Relaxed surfaces of Sm2Mn2FeMoGe4 (P-4m2)

Miller indices refer to the conventional cell with roughly a = 4.1 Å, c = 11.0 Å. A slab's termination, or an adsorbate's site, needn't be the most stable one. Unless it was free, the lattice is the bulk crystal's, which may come from another functional.

A (001) slab (2 Fe, 8 Ge, 4 Mn, 2 Mo and 4 Sm atoms, net moment 5.6 μB), relaxed in r2SCAN with the first 6 atoms held:
20
Lattice="4.0797 0 0 0 8.1594 0 0 0 26.4936" pbc="T T F"
Ge 0 2.04 11.988
Ge 0 6.12 11.988
Sm 2.04 0 13.257
Sm 2.04 4.08 13.257
Ge 0 2.04 14.546
Ge 0 6.12 14.546
Sm 0 2.04 8.056
Ge 2.04 0.048 8.9
Ge 2.04 4.032 8.9
Mn 2.04 6.12 10.361
Mn 2.04 2.04 10.524
Mn 0 4.09 10.47
Mn 0 8.149 10.47
Mo 0 0.018 16.038
Mo 0 4.062 16.038
Fe 2.04 6.12 15.98
Fe 2.04 2.04 16.062
Ge 2.04 4.098 17.597
Ge 2.04 8.141 17.597
Sm 0 6.12 18.46

A (001) slab (1 Fe, 4 Ge, 2 Mn, 1 Mo and 2 Sm atoms, net moment 4.2 μB), relaxed in r2SCAN with the first 5 atoms held:
10
Lattice="4.0797 0 0 0 4.0797 0 0 0 25.2048" pbc="T T F"
Mn 0 0 10.494
Mn 2.04 2.04 10.494
Ge 2.04 0 11.988
Sm 0 2.04 13.257
Ge 2.04 0 14.546
Sm 2.04 0 8.057
Ge 0 2.04 8.85
Mo 0 0 15.976
Fe 2.04 2.04 15.988
Ge 0 2.04 17.368

A (103) slab (4 Fe, 16 Ge, 8 Mn, 4 Mo and 8 Sm atoms, net moment 13.5 μB), relaxed in r2SCAN with the first 20 atoms held:
40
Lattice="4.0797 0 0 0 16.4784 0 0 0 25.021" pbc="T T F"
Mo 0 0.664 10.462
Mn 2.04 8.903 10.462
Ge 2.04 6.387 10.718
Ge 0 14.647 10.74
Sm 0 4.022 11.141
Sm 2.04 12.269 11.149
Ge 2.04 1.644 11.549
Ge 0 9.904 11.572
Mn 0 7.388 11.828
Fe 2.04 15.627 11.828
Mn 2.04 5.873 13.193
Mo 0 14.112 13.193
Ge 2.04 3.357 13.449
Ge 0 11.616 13.472
Sm 0 0.992 13.872
Sm 2.04 9.238 13.88
Ge 0 6.874 14.303
Ge 2.04 15.093 14.281
Mn 0 4.358 14.559
Fe 2.04 12.597 14.559
Ge 0 0.806 7.873
Ge 2.04 9.19 7.923
Mn 2.04 11.703 7.851
Mo 0 3.231 8.173
Sm 0 7.052 8.536
Sm 2.04 15.228 8.493
Ge 2.04 4.625 8.668
Ge 0 12.951 8.704
Mn 0 10.347 9.038
Fe 2.04 2.025 9.134
Mo 0 11.147 15.914
Mn 2.04 2.902 15.999
Ge 2.04 0.259 16.329
Sm 2.04 6.21 16.502
Ge 0 8.602 16.47
Sm 0 14.44 16.544
Fe 2.04 9.875 16.904
Mn 0 1.515 17.122
Ge 0 4.032 17.105
Ge 2.04 12.29 17.088

A (104) slab (5 Fe, 20 Ge, 10 Mn, 5 Mo and 10 Sm atoms, net moment 16 μB), relaxed in r2SCAN with the first 17 atoms held:
50
Lattice="4.0797 0 0 0 19.6989 0 0 0 27.0516" pbc="T T F"
Ge 2.04 18.283 12.3
Mn 2.04 1.111 12.396
Fe 2.04 10.96 12.396
Sm 0 15.882 12.391
Ge 2.04 13.47 12.466
Sm 2.04 4.348 13.543
Ge 0 6.76 13.468
Mo 0 9.27 13.538
Mn 0 19.12 13.538
Ge 0 1.948 13.634
Ge 2.04 14.903 14.585
Fe 2.04 7.58 14.681
Sm 0 12.502 14.676
Mn 2.04 17.43 14.681
Ge 2.04 10.09 14.751
Sm 2.04 0.969 15.828
Ge 0 3.38 15.753
Ge 2.04 5.222 7.659
Mn 2.04 7.722 7.932
Sm 0 3.16 8.055
Ge 0 13.228 8.63
Mn 0 6.199 8.935
Ge 0 8.798 8.945
Sm 2.04 11.096 9.032
Mo 0 15.586 9.31
Ge 2.04 1.821 9.878
Ge 2.04 16.84 10.024
Mn 2.04 4.449 10.125
Fe 2.04 14.205 10.105
Sm 0 19.193 10.27
Mn 0 2.758 11.227
Ge 0 10.18 11.172
Mo 0 12.762 11.172
Ge 0 5.316 11.345
Sm 2.04 7.733 11.281
Mn 0 15.714 15.82
Mo 0 5.921 15.856
Ge 0 18.275 15.928
Fe 2.04 4.424 16.781
Sm 0 9.112 16.904
Ge 2.04 11.426 17.003
Mn 2.04 14.08 17.045
Ge 2.04 6.908 17.118
Mn 0 12.547 17.968
Sm 2.04 17.266 17.997
Mo 0 2.541 18.083
Ge 0 19.629 18.25
Ge 0 15.042 18.297
Fe 2.04 1.079 18.813
Ge 2.04 3.499 19.091

A (102) slab (4 Fe, 16 Ge, 8 Mn, 4 Mo and 8 Sm atoms, net moment 12.7 μB), relaxed in r2SCAN with the first 13 atoms held:
40
Lattice="4.0797 0 0 0 13.7229 0 0 0 28.584" pbc="T T F"
Sm 0 5.436 12.647
Mo 0 2.01 12.65
Mn 0 8.871 12.65
Ge 0 13.343 13.42
Ge 2.04 3.187 13.521
Fe 2.04 0.797 14.29
Mn 2.04 7.659 14.29
Sm 2.04 11.093 14.294
Ge 2.04 5.244 15.042
Ge 0 8.86 15.179
Sm 0 3.011 15.927
Mn 0 6.446 15.931
Mo 0 13.307 15.931
Mn 2.04 12.312 7.874
Ge 2.04 9.851 8.451
Ge 0 13.606 8.492
Mn 0 11.16 9.336
Sm 0 7.896 9.487
Mo 0 4.184 9.896
Ge 0 1.763 10.089
Ge 2.04 5.613 10.109
Mn 2.04 10.067 11
Sm 2.04 13.414 10.968
Fe 2.04 3.151 11.064
Ge 2.04 7.665 11.77
Ge 0 11.264 11.91
Ge 0 10.899 16.643
Ge 2.04 0.803 16.795
Sm 2.04 8.724 17.546
Fe 2.04 12.11 17.505
Mn 2.04 5.227 17.598
Ge 0 6.552 18.431
Ge 2.04 2.806 18.521
Sm 0 0.591 19.139
Mn 0 4.127 19.099
Mo 0 11 19.14
Ge 2.04 12.351 20.06
Ge 0 8.648 20.288
Fe 2.04 9.952 20.292
Sm 2.04 6.468 20.576
